Relaxed structures from a DFT study of the fcc Cu(111) / 7 atomic planes of hcp Ru(0001) / fcc Cu(111) junction

They can include metastable forms and reference structures, such as a clean host or a free molecule. Learned potentials proposed many of the starting structures, and made any amorphous part.

The stack (Cu130Ru84), relaxed in r2SCAN under constraints:
214
Lattice="9.2 0 0 -4.6 7.9674 0 0 0 47" pbc="T T F"
Cu 5.308 0.204 6.5
Cu 2.831 0.817 6.5
Cu 0.354 1.43 6.5
Cu 7.077 2.043 6.5
Cu 4.6 2.656 6.5
Cu 2.123 3.269 6.5
Cu -0.354 3.882 6.5
Cu 6.369 4.494 6.5
Cu 3.892 5.107 6.5
Cu 1.415 5.72 6.5
Cu -1.062 6.333 6.5
Cu -3.538 6.946 6.5
Cu 3.185 7.559 6.5
Cu 1.415 0.409 8.551
Cu 8.138 1.021 8.551
Cu 5.662 1.634 8.551
Cu 3.185 2.247 8.551
Cu 0.708 2.86 8.551
Cu -1.769 3.473 8.551
Cu 4.954 4.086 8.551
Cu 2.477 4.699 8.551
Cu 0 5.312 8.551
Cu -2.477 5.925 8.551
Cu 4.246 6.537 8.551
Cu 1.769 7.15 8.551
Cu -0.708 7.763 8.551
Cu 6.731 0.603 10.599
Cu 4.261 1.223 10.586
Cu 1.765 1.832 10.575
Cu -0.712 2.45 10.591
Cu 6.024 3.057 10.606
Cu 3.534 3.662 10.596
Cu 1.042 4.294 10.586
Cu -1.431 4.911 10.603
Cu 5.294 5.494 10.603
Cu 2.818 6.109 10.598
Cu 0.346 6.745 10.599
Cu -2.131 7.35 10.59
Cu 4.592 7.944 10.583
Cu 2.861 0.84 12.598
Cu 0.345 1.387 12.594
Cu 2.072 3.281 12.606
Cu -0.397 3.894 12.642
Cu -3.541 6.911 12.634
Cu 3.18 7.505 12.649
Cu 5.335 0.212 12.656
Cu 7.095 2.017 12.667
Cu 4.614 2.663 12.652
Cu 6.357 4.49 12.684
Cu 3.857 5.077 12.671
Cu 1.376 5.727 12.656
Cu -1.067 6.364 12.664
Cu 1.528 0.386 14.593
Cu 3.109 2.377 14.628
Cu 0.577 2.76 14.614
Cu 8.186 0.854 14.694
Cu 5.655 1.671 14.732
Cu -1.826 3.387 14.74
Cu 4.915 4.122 14.747
Cu 2.325 4.707 14.719
Cu -0.07 5.289 14.734
Cu -2.402 5.925 14.731
Cu 4.316 6.473 14.723
Cu -0.641 7.884 14.711
Cu 1.765 7.128 14.766
Ru 1.022 0.446 17.004
Ru 5.638 0.424 16.987
Ru 3.363 1.728 16.999
Ru 7.941 1.816 16.986
Ru 1.094 3.113 17.001
Ru 5.666 3.09 16.978
Ru -1.241 4.438 16.981
Ru 3.395 4.414 16.982
Ru 1.082 5.749 16.987
Ru 5.633 5.743 16.979
Ru -1.272 7.04 16.987
Ru 3.337 7.109 16.985
Ru 4.123 0.428 19.086
Ru 8.712 0.444 19.079
Ru 1.823 1.766 19.062
Ru 6.42 1.762 19.08
Ru -0.472 3.102 19.069
Ru 4.124 3.088 19.07
Ru 1.829 4.429 19.085
Ru 6.422 4.424 19.072
Ru -0.472 5.753 19.086
Ru 4.115 5.755 19.08
Ru -2.785 7.079 19.068
Ru 1.82 7.079 19.101
Ru 1.053 0.44 21.225
Ru 5.654 0.439 21.23
Ru 3.355 1.764 21.225
Ru 7.956 1.771 21.223
Ru 1.058 3.095 21.226
Ru 5.656 3.095 21.219
Ru -1.244 4.423 21.221
Ru 3.358 4.42 21.223
Ru 1.057 5.749 21.231
Ru 5.654 5.751 21.219
Ru -1.248 7.077 21.226
Ru 3.356 7.08 21.228
Ru 4.122 0.438 23.388
Ru 8.722 0.439 23.385
Ru 1.821 1.766 23.383
Ru 6.423 1.768 23.389
Ru -0.478 3.095 23.389
Ru 4.123 3.095 23.387
Ru 1.823 4.422 23.389
Ru 6.422 4.424 23.391
Ru -0.479 5.75 23.393
Ru 4.123 5.751 23.387
Ru -2.779 7.078 23.385
Ru 1.824 7.078 23.39
Ru 5.658 0.437 25.548
Ru 3.353 1.765 25.545
Ru 5.656 3.098 25.546
Ru 3.354 4.422 25.55
Ru 1.054 0.438 25.557
Ru 7.955 1.769 25.553
Ru 1.052 3.094 25.551
Ru -1.245 4.426 25.551
Ru 1.058 5.748 25.551
Ru 5.656 5.753 25.556
Ru -1.243 7.078 25.552
Ru 3.357 7.077 25.558
Ru 4.129 0.445 27.683
Ru 8.717 0.441 27.704
Ru 1.822 1.765 27.696
Ru 6.415 1.772 27.683
Ru -0.488 3.099 27.708
Ru 4.121 3.089 27.678
Ru 1.823 4.411 27.704
Ru 6.417 4.427 27.698
Ru 4.122 5.744 27.703
Ru -0.471 5.757 27.712
Ru -2.772 7.084 27.706
Ru 1.826 7.077 27.702
Ru 1.038 0.436 29.801
Ru 5.694 0.445 29.786
Ru 3.355 1.744 29.786
Ru 7.93 1.775 29.792
Ru 1.02 3.056 29.781
Ru 5.632 3.122 29.787
Ru 3.345 4.392 29.792
Ru -1.265 4.46 29.773
Ru 1.09 5.732 29.774
Ru 5.655 5.784 29.8
Ru -1.211 7.099 29.786
Ru 3.373 7.064 29.802
Cu 4.514 0.439 32.026
Cu 2.167 1.058 32.044
Cu 6.435 2.22 32.028
Cu 3.929 2.928 32.005
Cu 4.951 7.161 32.031
Cu -0.196 1.66 32.067
Cu 1.53 3.628 32.133
Cu 5.675 4.622 32.058
Cu 3.15 5.473 32.063
Cu -1.863 6.432 32.097
Cu 2.437 7.847 32.053
Cu -0.974 4.008 32.177
Cu 0.594 6.021 32.172
Cu 0.745 0.617 34.124
Cu 7.473 1.272 34.112
Cu 4.965 1.87 34.081
Cu 2.511 2.464 34.116
Cu 6.719 3.684 34.138
Cu 4.221 4.324 34.1
Cu -3.217 6.125 34.134
Cu 3.537 6.803 34.127
Cu 1.065 7.423 34.141
Cu -1.411 7.961 34.11
Cu 0.06 3.072 34.175
Cu 1.773 4.973 34.169
Cu -0.728 5.523 34.186
Cu 8.506 0.24 36.179
Cu 6.03 0.864 36.172
Cu 3.554 1.448 36.166
Cu 1.085 2.056 36.19
Cu -1.405 2.688 36.185
Cu 5.3 3.297 36.168
Cu 2.833 3.904 36.178
Cu 0.362 4.522 36.202
Cu -2.133 5.129 36.194
Cu 4.59 5.746 36.179
Cu 2.129 6.378 36.191
Cu -0.344 6.976 36.187
Cu -2.82 7.573 36.179
Cu 4.602 0.43 38.225
Cu 2.125 1.042 38.225
Cu -0.351 1.655 38.225
Cu 6.372 2.268 38.225
Cu 3.895 2.881 38.225
Cu 1.418 3.494 38.225
Cu -1.059 4.107 38.225
Cu 5.664 4.72 38.225
Cu 3.187 5.333 38.225
Cu 0.71 5.945 38.225
Cu -1.767 6.558 38.225
Cu 4.956 7.171 38.225
Cu 2.479 7.784 38.225
Cu 3.187 0.021 40.276
Cu 0.71 0.634 40.276
Cu 7.433 1.247 40.276
Cu 4.956 1.86 40.276
Cu 2.479 2.473 40.276
Cu 0.002 3.085 40.276
Cu 6.725 3.698 40.276
Cu 4.249 4.311 40.276
Cu 1.772 4.924 40.276
Cu -0.705 5.537 40.276
Cu -3.182 6.15 40.276
Cu 3.541 6.763 40.276
Cu 1.064 7.376 40.276

The stack (Cu130Ru84), relaxed in r2SCAN under constraints:
214
Lattice="9.2 0 0 -4.6 7.9674 0 0 0 47" pbc="T T F"
Cu 5.308 0.204 6.5
Cu 2.831 0.817 6.5
Cu 0.354 1.43 6.5
Cu 7.077 2.043 6.5
Cu 4.6 2.656 6.5
Cu 2.123 3.269 6.5
Cu -0.354 3.882 6.5
Cu 6.369 4.494 6.5
Cu 3.892 5.107 6.5
Cu 1.415 5.72 6.5
Cu -1.062 6.333 6.5
Cu -3.538 6.946 6.5
Cu 3.185 7.559 6.5
Cu 1.415 0.409 8.551
Cu 8.138 1.021 8.551
Cu 5.662 1.634 8.551
Cu 3.185 2.247 8.551
Cu 0.708 2.86 8.551
Cu -1.769 3.473 8.551
Cu 4.954 4.086 8.551
Cu 2.477 4.699 8.551
Cu 0 5.312 8.551
Cu -2.477 5.925 8.551
Cu 4.246 6.537 8.551
Cu 1.769 7.15 8.551
Cu -0.708 7.763 8.551
Cu 9.184 0.001 10.596
Cu 6.711 0.618 10.601
Cu 4.234 1.203 10.592
Cu 1.767 1.818 10.595
Cu -0.698 2.451 10.595
Cu 6.018 3.06 10.579
Cu 3.535 3.665 10.58
Cu 1.074 4.284 10.601
Cu -1.402 4.894 10.593
Cu 5.298 5.512 10.58
Cu 2.818 6.138 10.593
Cu 0.35 6.733 10.609
Cu -2.133 7.333 10.601
Cu 7.107 2.075 12.635
Cu 4.61 2.622 12.596
Cu 2.136 3.215 12.639
Cu 6.375 4.515 12.598
Cu 3.856 5.102 12.601
Cu -3.593 6.95 12.639
Cu 5.302 0.201 12.671
Cu 2.814 0.769 12.66
Cu 0.352 1.424 12.661
Cu -0.317 3.885 12.661
Cu 1.414 5.714 12.675
Cu -1.071 6.322 12.673
Cu 3.152 7.585 12.664
Cu 4.938 4.07 14.556
Cu 8.156 1.066 14.749
Cu 5.803 1.681 14.672
Cu 3.303 2.128 14.684
Cu 0.732 2.813 14.748
Cu -1.755 3.627 14.681
Cu 2.445 4.535 14.683
Cu -0.026 5.339 14.747
Cu -2.612 6.005 14.68
Cu 4.089 6.471 14.691
Cu 1.747 7.11 14.746
Cu -0.67 7.746 14.744
Cu 1.364 0.389 14.752
Ru 2.681 0.112 16.983
Ru 7.274 0.092 16.982
Ru 0.373 1.432 16.99
Ru 4.935 1.417 16.988
Ru 7.253 2.709 16.989
Ru 2.643 2.805 16.991
Ru 0.368 4.092 16.982
Ru 4.978 4.09 17.014
Ru -1.89 5.39 16.984
Ru 2.684 5.456 16.987
Ru 0.374 6.742 16.975
Ru 5.03 6.75 16.989
Ru 1.143 0.109 19.094
Ru 5.741 0.104 19.072
Ru 3.431 1.437 19.08
Ru 8.045 1.429 19.093
Ru 1.137 2.758 19.094
Ru 5.738 2.755 19.066
Ru -1.157 4.076 19.078
Ru 3.441 4.094 19.068
Ru 1.143 5.415 19.071
Ru 5.75 5.416 19.068
Ru -1.158 6.743 19.073
Ru 3.453 6.75 19.079
Ru 2.678 0.103 21.225
Ru 7.274 0.102 21.223
Ru 0.375 1.432 21.233
Ru 4.973 1.431 21.221
Ru 2.676 2.764 21.227
Ru 7.272 2.758 21.227
Ru 0.375 4.089 21.225
Ru 4.977 4.088 21.228
Ru -1.922 5.413 21.221
Ru 2.678 5.418 21.221
Ru 0.376 6.743 21.217
Ru 4.979 6.742 21.227
Ru 1.143 0.103 23.387
Ru 5.743 0.102 23.388
Ru 3.444 1.431 23.388
Ru 8.041 1.431 23.387
Ru 1.142 2.76 23.388
Ru 5.742 2.758 23.384
Ru -1.158 4.087 23.391
Ru 3.442 4.089 23.384
Ru 1.143 5.416 23.389
Ru 5.743 5.416 23.387
Ru -1.156 6.742 23.392
Ru 3.443 6.744 23.387
Ru 2.676 2.76 25.541
Ru 0.372 4.086 25.55
Ru 4.977 4.091 25.549
Ru -1.924 5.415 25.549
Ru 2.679 0.101 25.55
Ru 7.276 0.103 25.559
Ru 0.374 1.43 25.553
Ru 4.978 1.431 25.551
Ru 7.273 2.76 25.554
Ru 2.676 5.418 25.55
Ru 0.377 6.74 25.554
Ru 4.978 6.746 25.554
Ru 1.152 0.111 27.7
Ru 5.743 0.101 27.704
Ru 3.445 1.437 27.681
Ru 8.04 1.433 27.703
Ru 1.145 2.757 27.683
Ru 5.731 2.765 27.694
Ru -1.163 4.083 27.71
Ru 3.438 4.087 27.679
Ru 1.144 5.403 27.697
Ru 5.739 5.422 27.707
Ru -1.151 6.743 27.71
Ru 3.445 6.743 27.704
Ru 2.728 0.114 29.785
Ru 7.279 0.102 29.803
Ru 0.37 1.422 29.793
Ru 4.994 1.435 29.793
Ru 2.679 2.756 29.782
Ru 7.238 2.751 29.791
Ru 0.352 4.036 29.784
Ru 4.943 4.13 29.787
Ru -1.929 5.421 29.763
Ru 2.666 5.418 29.793
Ru 0.407 6.715 29.789
Ru 4.981 6.785 29.792
Cu 8.72 0.416 32.038
Cu 6.295 1.097 32.04
Cu 3.73 1.703 32.016
Cu 1.33 2.335 32.02
Cu 3.094 4.122 32.01
Cu 2.334 6.651 32.043
Cu -1.012 2.963 32.093
Cu 5.675 3.443 32.074
Cu 0.636 4.912 32.092
Cu 4.831 5.823 32.094
Cu -0.239 7.318 32.114
Cu -2.727 7.748 32.096
Cu -1.855 5.354 32.22
Cu 7.316 0.061 34.122
Cu 4.85 0.714 34.121
Cu 2.367 1.272 34.098
Cu -0.08 1.863 34.117
Cu 6.66 2.504 34.134
Cu 4.139 3.126 34.09
Cu 1.659 3.731 34.096
Cu 3.385 5.562 34.112
Cu 0.932 6.233 34.143
Cu -4.039 7.37 34.141
Cu -0.781 4.342 34.179
Cu 5.894 4.929 34.173
Cu -1.547 6.816 34.183
Cu 3.43 0.275 36.184
Cu 0.955 0.86 36.175
Cu 7.681 1.482 36.181
Cu 5.199 2.115 36.173
Cu 2.718 2.711 36.16
Cu 0.251 3.309 36.184
Cu -2.232 3.935 36.195
Cu 4.468 4.55 36.179
Cu 1.994 5.161 36.173
Cu -0.469 5.781 36.198
Cu -2.954 6.385 36.197
Cu 3.764 6.995 36.182
Cu 1.299 7.63 36.183
Cu 8.726 0.458 38.224
Cu 6.249 1.07 38.224
Cu 3.772 1.683 38.224
Cu 1.295 2.296 38.224
Cu -1.182 2.909 38.224
Cu 5.541 3.522 38.224
Cu 3.064 4.135 38.224
Cu 0.587 4.748 38.224
Cu -1.89 5.361 38.224
Cu 4.833 5.973 38.224
Cu 2.356 6.586 38.224
Cu -0.121 7.199 38.224
Cu -2.598 7.812 38.224
Cu 7.31 0.049 40.275
Cu 4.833 0.662 40.275
Cu 2.356 1.275 40.275
Cu -0.121 1.888 40.275
Cu 6.602 2.5 40.275
Cu 4.126 3.113 40.275
Cu 1.649 3.726 40.275
Cu -0.828 4.339 40.275
Cu 5.895 4.952 40.275
Cu 3.418 5.565 40.275
Cu 0.941 6.178 40.275
Cu -1.536 6.791 40.275
Cu -4.013 7.403 40.275

The stack (Cu130Ru84), relaxed in r2SCAN under constraints:
214
Lattice="9.2 0 0 -4.6 7.9674 0 0 0 47" pbc="T T F"
Cu 5.308 0.204 6.5
Cu 2.831 0.817 6.5
Cu 0.354 1.43 6.5
Cu 7.077 2.043 6.5
Cu 4.6 2.656 6.5
Cu 2.123 3.269 6.5
Cu -0.354 3.882 6.5
Cu 6.369 4.494 6.5
Cu 3.892 5.107 6.5
Cu 1.415 5.72 6.5
Cu -1.062 6.333 6.5
Cu -3.538 6.946 6.5
Cu 3.185 7.559 6.5
Cu 1.415 0.409 8.551
Cu 8.138 1.021 8.551
Cu 5.662 1.634 8.551
Cu 3.185 2.247 8.551
Cu 0.708 2.86 8.551
Cu -1.769 3.473 8.551
Cu 4.954 4.086 8.551
Cu 2.477 4.699 8.551
Cu 0 5.312 8.551
Cu -2.477 5.925 8.551
Cu 4.246 6.537 8.551
Cu 1.769 7.15 8.551
Cu -0.708 7.763 8.551
Cu 9.186 0.007 10.602
Cu 6.711 0.59 10.593
Cu 4.243 1.206 10.593
Cu 1.777 1.841 10.593
Cu -0.707 2.449 10.578
Cu 6.011 3.052 10.579
Cu 3.549 3.673 10.603
Cu 1.073 4.285 10.594
Cu -1.428 4.9 10.579
Cu 5.291 5.526 10.593
Cu 2.825 6.122 10.615
Cu 0.342 6.72 10.602
Cu -2.141 7.355 10.594
Cu 0.379 1.466 12.635
Cu 7.088 2.013 12.595
Cu 4.612 2.604 12.637
Cu -0.353 3.907 12.598
Cu 6.327 4.489 12.598
Cu -1.12 6.336 12.638
Cu 5.291 0.155 12.657
Cu 2.826 0.812 12.654
Cu 2.157 3.277 12.661
Cu 3.887 5.103 12.683
Cu 1.402 5.711 12.683
Cu -3.577 6.973 12.661
Cu 3.176 7.559 12.68
Cu -1.792 3.465 14.556
Cu 1.426 0.454 14.737
Cu 8.274 1.075 14.684
Cu 5.777 1.517 14.673
Cu 3.206 2.2 14.736
Cu 0.716 3.018 14.675
Cu 4.917 3.924 14.692
Cu -0.139 5.396 14.692
Cu -2.642 5.863 14.68
Cu -0.764 7.744 14.737
Cu 2.448 4.726 14.763
Cu 4.216 6.5 14.761
Cu 1.803 7.136 14.759
Ru 2.843 0.81 16.974
Ru 7.39 0.802 16.993
Ru 0.538 2.097 16.987
Ru 5.115 2.166 16.987
Ru -1.753 3.465 17.014
Ru 2.855 3.458 16.984
Ru 0.578 4.751 16.99
Ru 5.166 4.845 16.992
Ru -1.717 6.134 16.985
Ru 2.842 6.122 16.993
Ru 0.529 7.447 16.983
Ru -4.053 7.46 16.983
Ru -0.232 0.803 19.078
Ru 4.377 0.813 19.074
Ru 2.076 2.137 19.073
Ru 6.671 2.139 19.068
Ru -0.219 3.459 19.068
Ru 4.376 3.478 19.081
Ru -2.518 4.799 19.068
Ru 2.083 4.794 19.096
Ru -0.212 6.116 19.079
Ru 4.375 6.125 19.095
Ru -2.521 7.448 19.073
Ru 2.075 7.445 19.095
Ru 2.843 0.81 21.218
Ru 7.441 0.812 21.227
Ru 0.543 2.136 21.222
Ru 5.142 2.141 21.222
Ru -1.756 3.467 21.227
Ru 2.844 3.464 21.225
Ru 0.544 4.79 21.227
Ru 5.147 4.796 21.228
Ru -1.753 6.122 21.222
Ru 2.844 6.122 21.234
Ru 0.541 7.45 21.224
Ru -4.055 7.452 21.225
Ru -0.223 0.811 23.392
Ru 4.376 0.81 23.39
Ru 2.077 2.138 23.392
Ru 6.677 2.139 23.384
Ru -0.221 3.466 23.385
Ru 4.376 3.466 23.389
Ru -2.522 4.795 23.385
Ru 2.077 4.794 23.387
Ru -0.223 6.122 23.388
Ru 4.377 6.123 23.391
Ru -2.522 7.45 23.394
Ru 2.076 7.45 23.387
Ru 7.445 0.812 25.55
Ru 5.144 2.136 25.545
Ru -1.754 3.468 25.547
Ru 5.141 4.796 25.547
Ru 2.843 0.807 25.552
Ru 0.547 2.139 25.552
Ru 2.844 3.465 25.553
Ru 0.545 4.794 25.558
Ru -1.757 6.122 25.553
Ru 2.842 6.124 25.558
Ru 0.543 7.448 25.557
Ru -4.058 7.452 25.551
Ru -0.224 0.82 27.707
Ru 4.383 0.809 27.695
Ru 2.087 2.134 27.706
Ru 6.677 2.144 27.679
Ru -0.223 3.468 27.699
Ru 4.383 3.462 27.681
Ru -2.531 4.788 27.684
Ru 2.081 4.792 27.704
Ru -0.227 6.119 27.706
Ru 4.371 6.122 27.703
Ru -2.529 7.444 27.711
Ru 2.077 7.458 27.703
Ru 2.868 0.766 29.778
Ru 7.455 0.851 29.79
Ru 5.163 2.121 29.788
Ru 0.581 2.171 29.781
Ru -1.756 3.49 29.789
Ru 2.865 3.452 29.791
Ru 0.559 4.798 29.8
Ru 5.103 4.788 29.788
Ru -1.784 6.098 29.786
Ru 2.819 6.139 29.8
Ru 0.545 7.426 29.8
Ru -4.09 7.461 29.771
Cu 5.055 0.674 32.048
Cu 6.813 2.369 32.023
Cu 4.341 3.095 32.03
Cu -0.608 4.25 32.043
Cu 6.256 4.895 32.044
Cu 1.199 6.107 32.015
Cu 0.006 1.702 32.139
Cu 1.776 3.681 32.055
Cu 3.752 5.445 32.056
Cu -1.199 6.847 32.09
Cu 2.981 7.799 32.077
Cu 2.505 1.332 32.153
Cu -3.654 7.298 32.189
Cu 3.652 0.214 34.146
Cu 7.86 1.369 34.149
Cu 5.412 2.036 34.118
Cu 2.953 2.684 34.144
Cu 0.465 3.226 34.126
Cu -1.989 3.824 34.114
Cu 4.759 4.479 34.118
Cu 2.255 5.097 34.096
Cu -0.216 5.678 34.102
Cu 1.506 7.531 34.102
Cu 1.172 0.794 34.192
Cu -2.656 6.286 34.165
Cu 4.024 6.904 34.151
Cu 8.957 0.38 36.197
Cu 6.469 0.992 36.182
Cu 4.009 1.62 36.186
Cu 1.541 2.231 36.193
Cu -0.94 2.823 36.181
Cu 5.787 3.447 36.178
Cu 3.314 4.08 36.178
Cu 0.837 4.671 36.169
Cu -1.634 5.267 36.184
Cu 5.083 5.9 36.188
Cu 2.588 6.518 36.174
Cu 0.112 7.118 36.173
Cu -2.353 7.734 36.198
Cu 5.071 0.579 38.226
Cu 2.594 1.192 38.226
Cu 0.117 1.805 38.226
Cu 6.84 2.418 38.226
Cu 4.363 3.031 38.226
Cu 1.886 3.644 38.226
Cu -0.591 4.257 38.226
Cu 6.132 4.87 38.226
Cu 3.655 5.483 38.226
Cu 1.179 6.095 38.226
Cu -1.298 6.708 38.226
Cu -3.775 7.321 38.226
Cu 2.948 7.934 38.226
Cu 3.655 0.171 40.277
Cu 1.179 0.784 40.277
Cu 7.902 1.397 40.277
Cu 5.425 2.01 40.277
Cu 2.948 2.622 40.277
Cu 0.471 3.235 40.277
Cu -2.006 3.848 40.277
Cu 4.717 4.461 40.277
Cu 2.24 5.074 40.277
Cu -0.237 5.687 40.277
Cu -2.714 6.3 40.277
Cu 4.009 6.913 40.277
Cu 1.532 7.525 40.277

The stack (Cu129Ru84), relaxed in r2SCAN under constraints:
213
Lattice="9.2 0 0 -4.6 7.9674 0 0 0 47" pbc="T T F"
Cu 5.308 0.204 6.5
Cu 2.831 0.817 6.5
Cu 0.354 1.43 6.5
Cu 7.077 2.043 6.5
Cu 4.6 2.656 6.5
Cu 2.123 3.269 6.5
Cu -0.354 3.882 6.5
Cu 6.369 4.494 6.5
Cu 3.892 5.107 6.5
Cu 1.415 5.72 6.5
Cu -1.062 6.333 6.5
Cu -3.538 6.946 6.5
Cu 3.185 7.559 6.5
Cu 1.415 0.409 8.551
Cu 8.138 1.021 8.551
Cu 5.662 1.634 8.551
Cu 3.185 2.247 8.551
Cu 0.708 2.86 8.551
Cu -1.769 3.473 8.551
Cu 4.954 4.086 8.551
Cu 2.477 4.699 8.551
Cu 0 5.312 8.551
Cu -2.477 5.925 8.551
Cu 4.246 6.537 8.551
Cu 1.769 7.15 8.551
Cu -0.708 7.763 8.551
Cu 6.733 0.604 10.599
Cu 4.261 1.222 10.587
Cu 1.763 1.833 10.576
Cu -0.714 2.453 10.592
Cu 6.021 3.057 10.608
Cu 3.532 3.661 10.598
Cu 1.041 4.294 10.589
Cu -1.431 4.911 10.603
Cu 5.293 5.494 10.601
Cu 2.82 6.108 10.598
Cu 0.35 6.745 10.598
Cu -2.129 7.35 10.588
Cu 4.593 7.946 10.582
Cu 2.857 0.841 12.596
Cu 0.339 1.395 12.595
Cu 2.067 3.281 12.614
Cu -0.398 3.899 12.648
Cu -3.538 6.911 12.624
Cu 3.184 7.504 12.646
Cu 5.338 0.213 12.657
Cu 7.091 2.023 12.67
Cu 4.607 2.66 12.657
Cu 6.356 4.491 12.684
Cu 3.859 5.074 12.671
Cu 1.383 5.725 12.659
Cu -1.059 6.366 12.658
Cu 1.504 0.388 14.579
Cu 3.086 2.37 14.638
Cu 0.558 2.766 14.632
Cu 8.168 0.851 14.689
Cu 5.645 1.674 14.733
Cu -1.827 3.399 14.745
Cu 4.926 4.111 14.749
Cu 2.344 4.703 14.73
Cu -0.048 5.307 14.739
Cu -2.382 5.937 14.721
Cu 4.333 6.463 14.717
Cu -0.649 7.896 14.704
Cu 1.774 7.124 14.764
Ru 1.114 0.444 17.01
Ru 5.724 0.426 16.987
Ru 3.457 1.729 16.998
Ru 8.032 1.814 16.987
Ru 1.187 3.108 16.999
Ru 5.751 3.091 16.978
Ru -1.156 4.431 16.983
Ru 3.474 4.416 16.983
Ru 1.16 5.747 16.99
Ru 5.713 5.74 16.983
Ru -1.187 7.034 16.991
Ru 3.417 7.111 16.987
Ru 4.209 0.426 19.086
Ru 8.799 0.443 19.078
Ru 1.911 1.764 19.064
Ru 6.506 1.762 19.078
Ru -0.385 3.1 19.071
Ru 4.21 3.088 19.071
Ru 1.913 4.427 19.089
Ru 6.508 4.422 19.073
Ru -0.387 5.75 19.09
Ru 4.199 5.754 19.082
Ru -2.699 7.076 19.07
Ru 1.905 7.077 19.101
Ru 1.139 0.438 21.227
Ru 5.74 0.439 21.23
Ru 3.442 1.762 21.226
Ru 8.042 1.769 21.224
Ru 1.144 3.092 21.227
Ru 5.741 3.093 21.219
Ru -1.159 4.421 21.222
Ru 3.444 4.419 21.225
Ru 1.142 5.748 21.233
Ru 5.739 5.749 21.22
Ru -1.163 7.075 21.227
Ru 3.441 7.079 21.229
Ru 4.208 0.437 23.391
Ru 8.807 0.438 23.387
Ru 1.908 1.765 23.385
Ru 6.508 1.766 23.393
Ru -0.393 3.093 23.39
Ru 4.209 3.092 23.391
Ru 1.909 4.42 23.39
Ru 6.508 4.42 23.392
Ru -0.393 5.748 23.391
Ru 4.208 5.748 23.39
Ru -2.693 7.076 23.387
Ru 1.908 7.077 23.391
Ru 1.141 0.438 25.549
Ru 1.141 3.093 25.549
Ru 1.142 5.749 25.55
Ru 5.741 5.748 25.55
Ru -1.158 7.078 25.55
Ru 3.441 7.077 25.549
Ru 5.741 0.438 25.552
Ru 3.442 1.765 25.551
Ru 8.04 1.767 25.55
Ru 5.741 3.093 25.553
Ru -1.159 4.422 25.55
Ru 3.442 4.418 25.55
Ru 4.209 0.439 27.708
Ru 8.806 0.439 27.693
Ru 1.907 1.765 27.698
Ru 6.507 1.767 27.711
Ru -0.396 3.095 27.7
Ru 4.207 3.091 27.71
Ru 1.908 4.419 27.7
Ru 6.507 4.423 27.701
Ru 4.207 5.747 27.693
Ru -0.39 5.752 27.699
Ru -2.692 7.078 27.691
Ru 1.909 7.077 27.7
Ru 1.133 0.433 29.787
Ru 5.749 0.433 29.803
Ru 3.431 1.76 29.804
Ru 8.038 1.765 29.797
Ru 1.127 3.083 29.788
Ru 5.74 3.102 29.805
Ru -1.163 4.439 29.791
Ru 3.444 4.417 29.794
Ru 1.153 5.745 29.789
Ru 5.741 5.759 29.788
Ru -1.161 7.085 29.792
Ru 3.45 7.072 29.786
Cu -0.524 3.169 31.936
Cu 1.911 4.291 31.92
Cu -0.295 5.859 31.928
Cu 4.278 0.446 31.967
Cu 8.763 0.416 31.963
Cu 1.782 1.716 31.958
Cu 6.487 1.816 31.969
Cu 4.173 3.02 31.969
Cu 6.502 4.535 31.959
Cu 4.252 5.688 31.961
Cu 2.029 7.015 31.953
Cu -2.68 7.137 31.964
Cu 5.024 1.72 34.025
Cu 0.843 0.483 34.051
Cu 7.534 1.076 34.055
Cu 2.639 2.414 34.069
Cu 0.204 2.902 34.141
Cu 6.842 3.445 34.057
Cu 4.333 4.232 34.059
Cu -3.138 5.956 34.054
Cu 3.573 6.686 34.059
Cu 1.007 7.247 34.077
Cu -1.392 7.803 34.06
Cu 1.823 4.886 34.17
Cu -0.696 5.281 34.153
Cu 8.584 0.097 36.124
Cu 6.091 0.708 36.11
Cu 3.625 1.293 36.109
Cu 1.178 1.9 36.144
Cu -1.326 2.525 36.129
Cu 5.371 3.142 36.107
Cu 2.913 3.772 36.139
Cu -2.085 4.958 36.143
Cu 4.654 5.612 36.125
Cu -0.299 6.808 36.139
Cu -2.759 7.414 36.126
Cu 0.43 4.364 36.17
Cu 2.191 6.254 36.151
Cu 4.67 0.281 38.174
Cu 2.193 0.893 38.174
Cu -0.284 1.506 38.174
Cu 6.439 2.119 38.174
Cu 3.962 2.732 38.174
Cu 1.485 3.345 38.174
Cu -0.992 3.958 38.174
Cu 5.731 4.571 38.174
Cu 3.254 5.184 38.174
Cu 0.777 5.796 38.174
Cu -1.699 6.409 38.174
Cu 5.024 7.022 38.174
Cu 2.547 7.635 38.174
Cu 0.777 0.485 40.225
Cu 7.501 1.098 40.225
Cu 5.024 1.711 40.225
Cu 2.547 2.323 40.225
Cu 0.07 2.936 40.225
Cu 6.793 3.549 40.225
Cu 4.316 4.162 40.225
Cu 1.839 4.775 40.225
Cu -0.638 5.388 40.225
Cu -3.115 6.001 40.225
Cu 3.608 6.614 40.225
Cu 1.131 7.227 40.225
Cu -1.346 7.839 40.225
